Relaxed structures from a DFT study of an N vacancy near the interface of Si3N4 on the polar faces of GaN

They can include metastable forms and reference structures, such as a clean host or a free molecule. Learned potentials proposed many of the starting structures, and made any amorphous part.

A reaction's end (Ga75H23N145Si50, charge +1), relaxed in r2SCAN:
293
Lattice="11.4786 0 0 -0.4415 11.4701 0 -0.2932 -0.2245 23.9293" pbc="T T T"
H 7.233 10.288 0.033
N 10.17 1.209 0.456
N 0.04 6.603 0.541
N 9.19 4.378 0.692
N 1.695 0.413 0.841
N 7.002 1.943 0.794
N 3.851 2.688 0.841
N 0.773 3.542 0.838
N 6.136 4.958 0.767
N 2.174 8.837 0.832
N 10.547 9.615 0.782
N 4.31 11.07 0.795
N 3.065 5.756 0.858
N 8.311 7.335 0.927
N 5.272 8.059 0.897
N 7.424 10.385 1.019
Ga 8.746 2.479 1.261
Ga 10.142 7.819 1.345
Ga 9.241 10.95 1.32
Ga 0.413 1.658 1.367
Ga 5.702 3.149 1.414
Ga 10.96 4.853 1.42
Ga 4.756 6.244 1.416
Ga 1.791 7.009 1.362
Ga 0.848 10.164 1.386
Ga 6.538 0.256 1.461
Ga 3.377 0.88 1.465
Ga 2.594 4.067 1.463
Ga 7.853 5.542 1.459
Ga 3.922 9.314 1.499
Ga 7.006 8.594 1.562
N 0.363 1.73 3.34
N 8.801 2.494 3.272
N 10.974 4.821 3.338
N 1.698 7.077 3.347
N 10.112 7.834 3.308
N 9.226 10.925 3.297
N 6.539 0.186 3.409
N 3.479 0.937 3.411
N 5.66 3.249 3.37
N 2.577 3.992 3.406
N 7.88 5.539 3.378
N 4.819 6.306 3.383
N 3.914 9.352 3.416
N 0.82 10.112 3.361
N 7.008 8.6 3.465
Ga 1.685 0.438 3.988
Ga 10.097 1.226 3.987
Ga 7.019 1.988 3.961
Ga 3.906 2.726 4.027
Ga 0.808 3.501 3.995
Ga 9.217 4.26 3.98
Ga 6.108 5.022 4.017
Ga 3.029 5.798 3.98
Ga -0.046 6.592 4.014
Ga 8.359 7.324 4.015
Ga 2.125 8.849 4.018
Ga 10.536 9.634 3.972
Ga 7.464 10.415 4.005
Ga 5.236 8.071 4.056
Ga 4.348 11.145 4.056
N 7.012 1.988 5.93
N 9.22 4.277 5.931
N 3.025 5.805 5.946
N 10.532 9.642 5.933
N 1.689 0.454 5.962
N 10.096 1.222 5.95
N 3.904 2.743 5.979
N 0.811 3.513 5.952
N 6.119 5.034 5.96
N -0.063 6.581 5.962
N 8.349 7.341 5.956
N 5.232 8.092 5.99
N 2.132 8.87 5.967
N 7.461 10.41 5.957
N 4.346 11.156 6.001
Ga 6.568 0.207 6.584
Ga 3.448 0.965 6.608
Ga 0.38 1.734 6.61
Ga 8.771 2.496 6.575
Ga 5.678 3.248 6.58
Ga 2.577 4.028 6.592
Ga 10.982 4.791 6.592
Ga 7.889 5.553 6.562
Ga 4.786 6.299 6.597
Ga 1.713 7.083 6.592
Ga 10.107 7.875 6.601
Ga 7.009 8.62 6.57
Ga 3.896 9.363 6.601
Ga 0.81 10.144 6.61
Ga 9.223 10.91 6.601
N 6.556 0.202 8.549
N 8.766 2.511 8.526
N 5.671 3.252 8.534
N 10.992 4.803 8.549
N 7.883 5.574 8.502
N 4.788 6.297 8.546
N 1.716 7.094 8.537
N 7 8.63 8.516
N 3.892 9.354 8.544
N 3.446 0.974 8.576
N 0.388 1.742 8.586
N 2.575 4.035 8.556
N 10.111 7.909 8.554
N 0.817 10.147 8.586
N 9.223 10.92 8.563
Ga 9.205 4.311 9.131
Ga 8.338 7.361 9.124
Ga 5.239 8.088 9.136
Ga 4.329 11.136 9.126
Ga 1.687 0.446 9.239
Ga 10.086 1.242 9.184
Ga 7.004 1.994 9.156
Ga 3.901 2.773 9.174
Ga 0.831 3.528 9.235
Ga 6.131 5.034 9.151
Ga 3.014 5.816 9.201
Ga -0.051 6.612 9.15
Ga 2.134 8.861 9.22
Ga 7.455 10.399 9.165
Ga 10.544 9.683 9.28
N 8.345 7.394 11.044
N 10.069 1.273 11.124
N 7.002 1.985 11.118
N 9.192 4.356 11.06
N 6.138 5.009 11.107
N -0.055 6.656 11.077
N 5.248 8.065 11.078
N 7.442 10.405 11.132
N 4.287 11.096 11.082
N 1.7 0.436 11.246
N 3.897 2.775 11.152
N 0.826 3.546 11.238
N 3.007 5.823 11.153
N 2.146 8.841 11.18
N 10.552 9.759 11.313
Ga 6.503 0.179 11.634
Ga 3.48 0.97 11.625
Ga 8.773 2.581 11.706
Ga 5.684 3.239 11.738
Ga 10.952 4.888 11.658
Ga 7.87 5.644 11.724
Ga 4.8 6.276 11.716
Ga 10.088 7.916 11.749
Ga 7 8.607 11.703
Ga 3.928 9.286 11.747
Ga 0.345 1.736 11.845
Ga 1.677 7.066 11.85
Ga 2.594 4.076 11.911
Ga 9.134 11.03 11.852
Ga 0.919 10.104 12.001
H 3.816 1.17 13.431
H 0.238 1.525 13.386
N 6.127 0.076 13.469
N 8.883 2.963 13.573
N 10.768 5.214 13.588
N 8.06 5.808 13.644
N 5.013 6.133 13.623
N 6.971 8.339 13.604
N 9.989 7.842 13.652
N 4.045 8.72 13.742
N 9.018 0.061 13.839
N 5.528 3.09 13.796
N 2.96 4.288 13.782
N 1.41 7.141 13.799
N 1.52 9.833 13.928
H -0.042 4.546 14
H 6.506 3.204 14.085
Si 9.115 4.593 14.096
Si 8.382 7.452 14.172
Si 5.485 7.653 14.217
H 4.257 9.638 14.161
Si 5.148 1.253 14.27
Si 4.576 4.644 14.319
Si -0.232 6.846 14.288
H 0.437 2.671 14.428
H 9.29 11.024 14.446
Si 2.382 8.395 14.501
Si 6.97 11.196 14.519
Si 8.87 1.717 14.734
N 0.547 3.415 15.125
Si 2.161 3.922 15.237
Si 0.715 10.488 15.226
N 7.333 1.327 15.405
N 1.505 0.661 15.567
N 10.481 10.709 15.603
N 4.694 0.54 15.815
N 3.281 2.677 15.785
N 9.194 4.333 15.763
N 10.127 1.863 15.913
N 5.673 7.764 15.919
N 8.421 7.878 15.874
N -0.423 6.749 16.03
N 6.733 10.367 15.966
N 4.746 4.728 16.058
Si 10.622 3.478 16.165
N 2.906 8.264 16.223
Si -0.115 0.795 16.302
Si 3.01 1.101 16.264
H 9.048 5.119 16.382
N 1.989 5.26 16.404
Si 7.012 8.733 16.445
Si 6.443 0.527 16.676
N 0.887 9.642 16.737
Si 4.508 3.208 16.866
Si 9.739 7.531 16.909
Si 4.39 7.892 17.008
Si 3.497 5.291 17.206
Si 0.508 5.741 17.155
Si 10.838 10.136 17.212
N 5.753 2.15 17.573
N -0.378 4.183 17.614
Si 2.255 9.231 17.586
H 6.567 2.762 17.705
H 3.075 10.444 17.73
H 6.8 6.019 17.835
N 2.618 1.301 17.916
H 4.585 9.05 17.893
N -0.2 0.243 17.988
N 10.091 8.884 17.966
N 9.386 6.361 18.093
N 4.099 6.577 18.096
N 3.562 3.876 18.152
N 7.08 8.811 18.163
N 7.113 0.283 18.305
H 2.197 0.512 18.383
N 0.587 6.736 18.586
H 8.748 2.069 18.758
Si 7.913 5.945 18.796
Si 2.7 2.66 18.938
Si 7.432 10.347 18.934
Si 10.073 3.847 19.048
N 9.679 2.17 19.152
Si 5.956 1.177 19.277
N 8.339 4.369 19.324
N 2.081 8.8 19.34
Si 10.559 6.463 19.373
Si 10.386 0.641 19.452
N 9.013 10.636 19.601
Si 6.519 8.111 19.705
Si 10.111 9.249 19.684
Si 4.282 6.234 19.825
Si 1.593 7.219 19.948
N 5.01 -0.15 19.953
N 1.335 2.98 19.966
N 3.853 2.218 20.109
N 10.938 4.931 20.074
N 5.429 4.861 20.167
N 2.564 5.806 20.246
N 7.499 6.83 20.239
N 9.915 7.712 20.337
N 4.904 7.889 20.26
N 6.657 9.727 20.344
N 6.403 2.464 20.352
N 2.158 0.267 20.499
Si 7.121 4.023 20.462
Si 1.134 4.604 20.613
N -0.019 9.832 20.639
Si 1.72 10.008 20.596
Si 3.792 0.661 20.805
Si 4.889 3.332 20.757
Si 4.798 9.662 20.844
Si 1.154 1.552 21.065
H -0.377 10.654 21.144
N 11.019 0.896 21.159
Si 8.702 7.322 21.481
H 0.189 8.188 21.539
N 0.723 7.318 21.573
N 3.153 9.841 21.682
Si 7.282 10.05 21.944
N 8.375 0.245 22.179
N 7.367 4.27 22.186
N 0.785 4.785 22.32
N 8.214 8.692 22.334
N 4.519 3.599 22.411
N 9.554 5.976 22.365
N 5.541 10.091 22.432
N 4.101 0.896 22.473
Si 9.821 1.222 22.521
N 1.696 2.261 22.543
N 10.13 2.996 22.527
H 7.598 0.758 22.616
H 5.49 6.083 22.556
Si -0.152 6.194 22.654
Si 8.98 4.356 22.85
Si 0.393 3.312 23.048
Si 5.785 4.691 22.953
Si 4.066 10.789 22.982
Si 3.44 2.363 23.053
H 1.94 8.611 23.74
H 10.186 9.376 23.69
H 7.961 7.274 23.846
H 5.018 7.893 23.807

A reaction's end (Ga75H23N145Si50, charge +1), relaxed in HSE06:
293
Lattice="11.4786 0 0 -0.4415 11.4701 0 -0.2932 -0.2245 23.9293" pbc="T T T"
H 7.237 10.291 0.019
N 10.161 1.229 0.447
N 0.018 6.616 0.57
N 9.181 4.399 0.688
N 1.682 0.426 0.849
N 6.992 1.957 0.806
N 3.844 2.71 0.829
N 0.761 3.558 0.842
N 6.129 4.975 0.761
N 2.158 8.849 0.844
N 10.533 9.628 0.796
N 4.297 11.086 0.765
N 3.049 5.771 0.873
N 8.301 7.352 0.927
N 5.259 8.073 0.899
N 7.413 10.394 1.006
Ga 8.732 2.491 1.265
Ga 9.226 10.964 1.326
Ga 0.403 1.671 1.371
Ga 5.693 3.165 1.415
Ga 10.945 4.858 1.437
Ga 4.745 6.256 1.422
Ga 1.78 7.023 1.388
Ga 10.124 7.839 1.374
Ga 0.835 10.179 1.401
Ga 6.527 0.264 1.452
Ga 3.37 0.898 1.454
Ga 2.585 4.078 1.471
Ga 7.841 5.557 1.465
Ga 3.911 9.335 1.495
Ga 6.992 8.608 1.567
N 0.349 1.734 3.342
N 8.791 2.499 3.274
N 10.961 4.823 3.349
N 10.098 7.84 3.325
N 9.212 10.932 3.301
N 6.527 0.188 3.401
N 3.47 0.942 3.402
N 5.65 3.254 3.37
N 2.565 3.994 3.409
N 7.87 5.543 3.382
N 4.808 6.309 3.388
N 1.685 7.081 3.362
N 3.903 9.359 3.412
N 0.807 10.117 3.369
N 6.996 8.605 3.467
Ga 1.678 0.444 3.992
Ga 10.085 1.23 3.998
Ga 7.006 1.988 3.963
Ga 3.897 2.726 4.032
Ga 0.799 3.501 4.006
Ga 9.203 4.26 3.991
Ga 6.096 5.023 4.025
Ga 3.019 5.798 3.991
Ga -0.059 6.593 4.028
Ga 8.342 7.327 4.027
Ga 2.116 8.856 4.029
Ga 10.524 9.642 3.987
Ga 7.448 10.42 4.013
Ga 5.221 8.077 4.062
Ga 4.337 11.15 4.059
N 7 1.978 5.932
N 9.207 4.267 5.939
N 10.519 9.639 5.943
N 1.681 0.449 5.962
N 10.085 1.215 5.959
N 3.895 2.734 5.98
N 0.802 3.503 5.958
N 6.107 5.025 5.965
N 3.014 5.797 5.953
N -0.075 6.575 5.971
N 8.334 7.336 5.965
N 5.217 8.088 5.994
N 2.122 8.867 5.975
N 7.445 10.405 5.962
N 4.335 11.15 6.001
Ga 6.551 0.2 6.601
Ga 3.439 0.956 6.623
Ga 0.373 1.723 6.624
Ga 8.755 2.483 6.587
Ga 5.666 3.235 6.592
Ga 2.57 4.015 6.603
Ga 10.972 4.781 6.596
Ga 7.875 5.545 6.569
Ga 4.776 6.292 6.603
Ga 1.704 7.077 6.599
Ga 10.094 7.869 6.608
Ga 6.993 8.617 6.582
Ga 3.886 9.363 6.616
Ga 0.801 10.143 6.624
Ga 9.206 10.903 6.614
N 8.75 2.487 8.539
N 5.659 3.227 8.543
N 10.985 4.783 8.549
N 7.869 5.556 8.506
N 1.707 7.08 8.543
N 6.983 8.618 8.526
N 6.538 0.184 8.563
N 3.437 0.956 8.578
N 0.382 1.719 8.596
N 2.571 4.01 8.561
N 4.778 6.281 8.551
N 10.097 7.894 8.558
N 3.88 9.348 8.558
N 0.806 10.139 8.596
N 9.203 10.901 8.575
Ga 9.196 4.291 9.123
Ga -0.063 6.594 9.144
Ga 8.321 7.346 9.123
Ga 5.221 8.074 9.145
Ga 10.08 1.22 9.191
Ga 6.984 1.968 9.186
Ga 3.89 2.739 9.211
Ga 0.827 3.504 9.237
Ga 6.116 5.007 9.155
Ga 3.004 5.792 9.2
Ga 2.121 8.851 9.225
Ga 7.432 10.387 9.19
Ga 4.309 11.132 9.176
Ga 1.698 0.433 9.281
Ga 10.534 9.671 9.282
N 9.192 4.329 11.048
N 8.325 7.367 11.041
N 10.062 1.237 11.131
N 6.127 4.971 11.107
N 2.995 5.794 11.149
N -0.07 6.629 11.07
N 5.226 8.04 11.088
N 4.268 11.081 11.116
N 6.987 1.947 11.156
N 3.89 2.741 11.167
N 0.822 3.518 11.237
N 2.126 8.824 11.191
N 7.417 10.38 11.162
N 1.71 0.415 11.267
N 10.537 9.733 11.318
Ga 10.953 4.855 11.639
Ga 6.466 0.143 11.714
Ga 8.767 2.552 11.688
Ga 7.859 5.604 11.699
Ga 4.789 6.242 11.707
Ga 10.07 7.89 11.727
Ga 6.978 8.575 11.712
Ga 3.911 9.274 11.745
Ga 0.347 1.702 11.844
Ga 5.66 3.202 11.768
Ga 1.669 7.04 11.823
Ga 3.483 0.952 11.86
Ga 2.602 4.038 11.907
Ga 9.115 10.998 11.855
Ga 0.902 10.097 12.003
H 0.231 1.505 13.397
H 3.765 1.102 13.454
N 8.949 2.941 13.54
N 6.095 -0.03 13.552
N 10.794 5.183 13.583
N 8.069 5.739 13.615
N 4.997 6.087 13.605
N 9.962 7.796 13.631
N 6.945 8.245 13.604
N 2.965 4.237 13.785
N 1.394 7.102 13.765
N 4.012 8.669 13.78
N 9.025 0.016 13.894
N 5.579 3.108 13.866
H -0.007 4.527 13.989
N 1.49 9.774 13.98
H 6.552 3.349 14.083
Si 9.15 4.555 14.064
Si 8.361 7.373 14.13
H 4.234 9.611 14.136
Si -0.241 6.823 14.239
Si 5.45 7.594 14.218
Si 4.565 4.621 14.34
H 0.461 2.638 14.436
Si 2.346 8.342 14.49
H 9.324 11.001 14.462
Si 5.593 1.298 14.58
Si 6.981 11.172 14.589
Si 8.836 1.708 14.696
N 0.583 3.349 15.163
N 7.256 1.357 15.269
Si 2.206 3.871 15.251
Si 0.784 10.457 15.309
N 1.552 0.634 15.625
N 10.545 10.694 15.633
N 9.222 4.321 15.735
N 3.384 2.694 15.84
N 4.663 0.385 15.928
N 10.103 1.836 15.896
N 5.599 7.681 15.93
N 8.41 7.758 15.85
N 6.693 10.155 15.897
N -0.401 6.779 15.999
Si 10.621 3.441 16.148
N 4.717 4.818 16.073
Si -0.092 0.809 16.277
Si 3.043 1.133 16.32
H 9.043 5.103 16.346
N 2.757 8.098 16.268
N 1.983 5.254 16.35
Si 7.006 8.547 16.424
Si 9.747 7.538 16.871
N 0.923 9.657 16.892
Si 5.333 10.755 16.87
H 6.377 2.018 17.021
Si 4.522 3.343 16.976
Si 4.348 8.183 16.987
Si 0.499 5.686 17.058
Si 3.489 5.454 17.157
Si 10.836 10.187 17.253
N -0.37 4.207 17.582
N 5.672 2.335 17.693
Si 1.655 8.388 17.681
H 2.75 10.563 17.748
H 6.875 6.023 17.849
N 2.501 1.453 17.918
N 10.07 8.904 17.95
N -0.209 0.294 17.988
N 6.838 0.088 18.149
N 9.454 6.393 18.088
N 4.027 6.78 18.104
N 7.062 8.76 18.145
N 3.507 4.064 18.191
H 3.249 10.747 18.271
H 1.974 0.718 18.365
N 0.739 6.918 18.405
H 8.76 2.235 18.801
Si 7.978 5.986 18.825
Si 2.675 2.792 18.937
Si 7.365 10.354 18.87
Si 10.136 3.942 19.048
Si 5.903 1.27 19.112
N 9.717 2.264 19.135
Si 10.649 6.616 19.301
Si 10.364 0.708 19.432
N 8.43 4.444 19.398
N 2.041 8.767 19.407
N 8.957 10.706 19.529
Si 6.517 8.126 19.717
Si 10.068 9.328 19.673
Si 4.307 6.28 19.795
N 4.974 -0.079 19.921
N 1.312 3.053 19.989
N -0.388 5.108 19.963
N 3.837 2.302 20.085
N 5.455 4.908 20.153
N 7.538 6.881 20.245
Si 1.673 7.268 20.194
N 6.42 2.475 20.327
N 2.59 5.845 20.337
N 9.961 7.777 20.324
N 4.905 7.929 20.261
N 6.644 9.754 20.314
Si 7.147 4.03 20.446
N 2.144 0.332 20.487
N -0.042 9.91 20.598
Si 1.703 10.082 20.573
Si 4.92 3.366 20.737
Si 1.171 4.66 20.652
Si 3.781 0.743 20.776
Si 4.795 9.74 20.807
N 11.002 0.939 21.144
Si 1.14 1.609 21.06
H -0.387 10.747 21.089
Si 8.731 7.368 21.467
H 0.182 8.251 21.59
N 3.139 9.882 21.647
N 0.713 7.381 21.672
Si 7.279 10.098 21.91
N 8.373 0.282 22.158
N 7.37 4.287 22.178
N 0.756 4.824 22.333
N 9.557 6.008 22.349
N 8.243 8.756 22.289
N 4.084 0.937 22.449
N 4.531 3.626 22.393
N 5.536 10.147 22.392
H 7.579 0.812 22.534
Si 9.812 1.252 22.523
N 1.687 2.306 22.539
N 10.128 3.03 22.519
H 5.504 6.106 22.554
Si -0.183 6.214 22.707
Si 8.971 4.38 22.85
Si 5.792 4.71 22.945
Si 3.441 2.403 23.041
Si 4.054 10.829 22.95
Si 0.381 3.34 23.056
H 10.165 9.386 23.707
H 7.961 7.276 23.848
H 5.005 7.898 23.811
H 1.917 8.621 23.754

A reaction's end (Ga75H23N145Si50, charge +1), relaxed in HSE06:
293
Lattice="11.4786 0 0 -0.4415 11.4701 0 -0.2932 -0.2245 23.9293" pbc="T T T"
H 7.229 10.29 0.035
N 10.168 1.215 0.458
N 0.033 6.609 0.536
N 9.187 4.385 0.691
N 7.001 1.947 0.815
N 3.848 2.694 0.84
N 0.77 3.548 0.836
N 6.132 4.964 0.765
N 2.17 8.844 0.841
N 10.543 9.621 0.792
N 4.309 11.071 0.791
N 1.692 0.419 0.863
N 3.06 5.762 0.879
N 8.309 7.343 0.93
N 5.269 8.064 0.906
N 7.42 10.388 1.019
Ga 8.745 2.485 1.264
Ga 9.236 10.955 1.324
Ga 0.41 1.666 1.37
Ga 5.698 3.156 1.416
Ga 10.958 4.858 1.416
Ga 4.754 6.249 1.421
Ga 1.783 7.015 1.366
Ga 10.138 7.825 1.351
Ga 0.844 10.169 1.398
Ga 6.536 0.257 1.465
Ga 3.379 0.886 1.466
Ga 2.59 4.069 1.466
Ga 7.85 5.549 1.457
Ga 3.919 9.32 1.505
Ga 7.004 8.599 1.569
N 0.358 1.737 3.344
N 8.799 2.5 3.276
N 10.97 4.827 3.336
N 10.109 7.839 3.313
N 9.222 10.931 3.302
N 6.535 0.19 3.413
N 3.478 0.942 3.414
N 5.656 3.255 3.373
N 2.572 3.995 3.409
N 7.877 5.544 3.378
N 4.817 6.311 3.389
N 1.692 7.083 3.352
N 3.911 9.357 3.421
N 0.816 10.117 3.37
N 7.006 8.605 3.471
Ga 1.683 0.445 3.987
Ga 10.093 1.231 3.991
Ga 7.015 1.993 3.96
Ga 3.903 2.73 4.029
Ga 0.804 3.507 3.998
Ga 9.214 4.266 3.981
Ga 6.106 5.027 4.02
Ga 3.025 5.802 3.979
Ga -0.051 6.596 4.017
Ga 8.355 7.328 4.018
Ga 2.122 8.853 4.023
Ga 10.531 9.639 3.977
Ga 7.46 10.42 4.01
Ga 5.232 8.076 4.06
Ga 4.345 11.15 4.061
N 7.008 1.992 5.931
N 9.216 4.282 5.933
N 3.021 5.81 5.947
N 10.527 9.647 5.938
N 1.686 0.459 5.964
N 10.092 1.226 5.954
N 3.901 2.748 5.983
N 0.806 3.518 5.955
N 6.117 5.039 5.963
N -0.067 6.585 5.965
N 8.345 7.345 5.96
N 5.228 8.096 5.994
N 2.129 8.874 5.971
N 7.457 10.414 5.962
N 4.342 11.16 6.006
Ga 6.565 0.212 6.586
Ga 3.445 0.969 6.611
Ga 0.377 1.739 6.611
Ga 8.767 2.501 6.576
Ga 5.675 3.252 6.581
Ga 2.573 4.033 6.593
Ga 10.977 4.796 6.594
Ga 7.885 5.558 6.565
Ga 4.782 6.303 6.598
Ga 1.709 7.086 6.594
Ga 10.102 7.879 6.604
Ga 7.005 8.624 6.574
Ga 3.893 9.367 6.605
Ga 0.806 10.149 6.611
Ga 9.219 10.915 6.605
N 8.762 2.516 8.528
N 5.667 3.257 8.536
N 7.879 5.578 8.506
N 4.783 6.301 8.549
N 1.712 7.098 8.54
N 6.995 8.634 8.52
N 3.888 9.358 8.548
N 6.553 0.206 8.552
N 3.443 0.977 8.581
N 0.384 1.747 8.587
N 2.571 4.039 8.557
N 10.988 4.807 8.551
N 10.106 7.913 8.557
N 0.811 10.151 8.587
N 9.219 10.924 8.568
Ga 9.201 4.315 9.133
Ga 8.333 7.365 9.128
Ga 5.235 8.091 9.14
Ga 4.328 11.139 9.129
Ga 1.682 0.449 9.237
Ga 10.081 1.247 9.184
Ga 7 1.999 9.159
Ga 3.897 2.778 9.174
Ga 0.827 3.533 9.235
Ga 6.127 5.039 9.153
Ga 3.01 5.82 9.204
Ga -0.056 6.616 9.153
Ga 2.129 8.865 9.22
Ga 7.451 10.403 9.169
Ga 10.54 9.687 9.282
N 8.339 7.398 11.047
N 10.064 1.277 11.124
N 6.998 1.99 11.12
N 9.189 4.36 11.063
N 6.134 5.012 11.109
N -0.061 6.659 11.08
N 5.243 8.068 11.082
N 7.436 10.409 11.138
N 4.286 11.097 11.087
N 1.698 0.439 11.245
N 3.893 2.778 11.155
N 0.823 3.552 11.236
N 3.003 5.828 11.156
N 2.14 8.846 11.181
N 10.546 9.762 11.316
Ga 6.5 0.186 11.64
Ga 3.478 0.972 11.613
Ga 8.769 2.585 11.708
Ga 5.68 3.243 11.74
Ga 10.948 4.891 11.66
Ga 7.867 5.647 11.727
Ga 4.796 6.278 11.72
Ga 6.995 8.609 11.708
Ga 3.922 9.286 11.748
Ga 0.343 1.742 11.838
Ga 10.081 7.918 11.753
Ga 2.592 4.081 11.911
Ga 1.67 7.072 11.851
Ga 9.129 11.036 11.852
Ga 0.913 10.108 12
H 3.811 1.185 13.444
H 0.241 1.528 13.385
N 6.124 0.097 13.475
N 8.883 2.968 13.575
N 10.767 5.216 13.591
N 8.06 5.808 13.645
N 5.012 6.13 13.627
N 6.963 8.333 13.608
N 9.98 7.839 13.653
N 4.037 8.717 13.743
N 9.011 0.075 13.847
N 5.522 3.096 13.802
N 2.954 4.294 13.785
N 1.399 7.15 13.799
N 1.512 9.837 13.93
H -0.046 4.551 14.007
H 6.497 3.21 14.093
Si 9.118 4.597 14.095
Si 8.374 7.449 14.176
Si 5.477 7.651 14.219
H 4.251 9.631 14.163
Si 5.142 1.272 14.274
Si 4.566 4.644 14.325
Si -0.241 6.849 14.288
H 0.441 2.675 14.442
Si 2.373 8.4 14.502
H 9.279 11.038 14.451
Si 6.962 11.22 14.528
Si 8.871 1.728 14.74
N 0.549 3.421 15.132
Si 2.16 3.933 15.244
Si 0.715 10.491 15.232
N 7.334 1.341 15.413
N 1.508 0.662 15.576
N 10.485 10.718 15.606
N 4.699 0.563 15.821
N 3.277 2.684 15.786
N 9.196 4.335 15.76
N 10.134 1.87 15.912
N 5.664 7.774 15.92
N 8.412 7.883 15.876
N -0.434 6.752 16.03
N 6.723 10.382 15.968
N 4.731 4.731 16.062
Si 10.623 3.485 16.165
N 2.9 8.268 16.222
Si -0.111 0.799 16.304
Si 3.012 1.109 16.267
H 9.049 5.117 16.382
N 1.98 5.264 16.413
Si 7.004 8.745 16.439
Si 6.434 0.541 16.678
N 0.882 9.643 16.738
Si 4.499 3.211 16.87
Si 9.733 7.537 16.909
Si 4.382 7.896 17.009
Si 3.487 5.293 17.21
Si 0.494 5.746 17.158
Si 10.836 10.143 17.213
N 5.745 2.158 17.579
N 11.092 4.195 17.615
Si 2.253 9.232 17.584
H 6.556 2.77 17.714
H 3.072 10.448 17.723
H 6.797 6.032 17.842
N 2.621 1.309 17.917
H 4.567 9.053 17.9
N -0.201 0.249 17.988
N 10.084 8.89 17.962
N 9.386 6.365 18.095
N 4.095 6.58 18.096
N 3.562 3.881 18.158
N 7.07 8.825 18.161
N 7.093 0.295 18.307
H 2.214 0.518 18.39
N 0.581 6.744 18.583
H 8.735 2.085 18.807
Si 7.913 5.956 18.8
Si 2.706 2.661 18.944
Si 7.421 10.361 18.93
Si 10.07 3.861 19.047
N 9.684 2.184 19.149
Si 5.935 1.195 19.274
N 8.338 4.382 19.331
N 2.08 8.803 19.336
Si 10.557 6.474 19.376
Si 10.386 0.651 19.45
N 9.006 10.648 19.592
Si 6.515 8.121 19.7
Si 10.103 9.259 19.676
Si 4.278 6.244 19.823
Si 1.586 7.225 19.942
N 5.009 -0.146 19.955
N 1.346 2.991 19.973
N 3.87 2.209 20.101
N 10.941 4.941 20.073
N 5.424 4.872 20.178
N 2.56 5.816 20.244
N 7.494 6.839 20.239
N 6.402 2.481 20.346
N 9.907 7.725 20.335
N 4.902 7.9 20.253
N 6.654 9.736 20.341
N 2.154 0.275 20.494
Si 7.113 4.043 20.464
Si 1.135 4.617 20.613
N -0.021 9.843 20.622
Si 1.717 10.015 20.585
Si 3.789 0.654 20.811
Si 4.89 3.335 20.759
Si 4.799 9.676 20.838
Si 1.154 1.563 21.064
H -0.376 10.664 21.126
N 11.019 0.903 21.16
Si 8.695 7.33 21.477
H 0.17 8.184 21.513
N 0.708 7.32 21.557
N 3.154 9.863 21.67
Si 7.282 10.054 21.939
N 8.381 0.243 22.186
N 7.363 4.279 22.187
N 0.781 4.791 22.318
N 8.205 8.694 22.333
N 4.516 3.598 22.41
N 9.548 5.982 22.36
N 5.54 10.098 22.425
N 4.093 0.901 22.476
Si 9.823 1.226 22.526
N 1.693 2.268 22.543
N 10.128 3 22.532
H 7.602 0.76 22.609
H 5.477 6.085 22.557
Si -0.162 6.197 22.646
Si 8.977 4.362 22.85
Si 5.78 4.694 22.95
Si 0.388 3.319 23.046
Si 4.066 10.795 22.978
Si 3.436 2.368 23.053
H 10.186 9.382 23.703
H 5.017 7.897 23.818
H 1.933 8.622 23.751
H 7.964 7.287 23.851
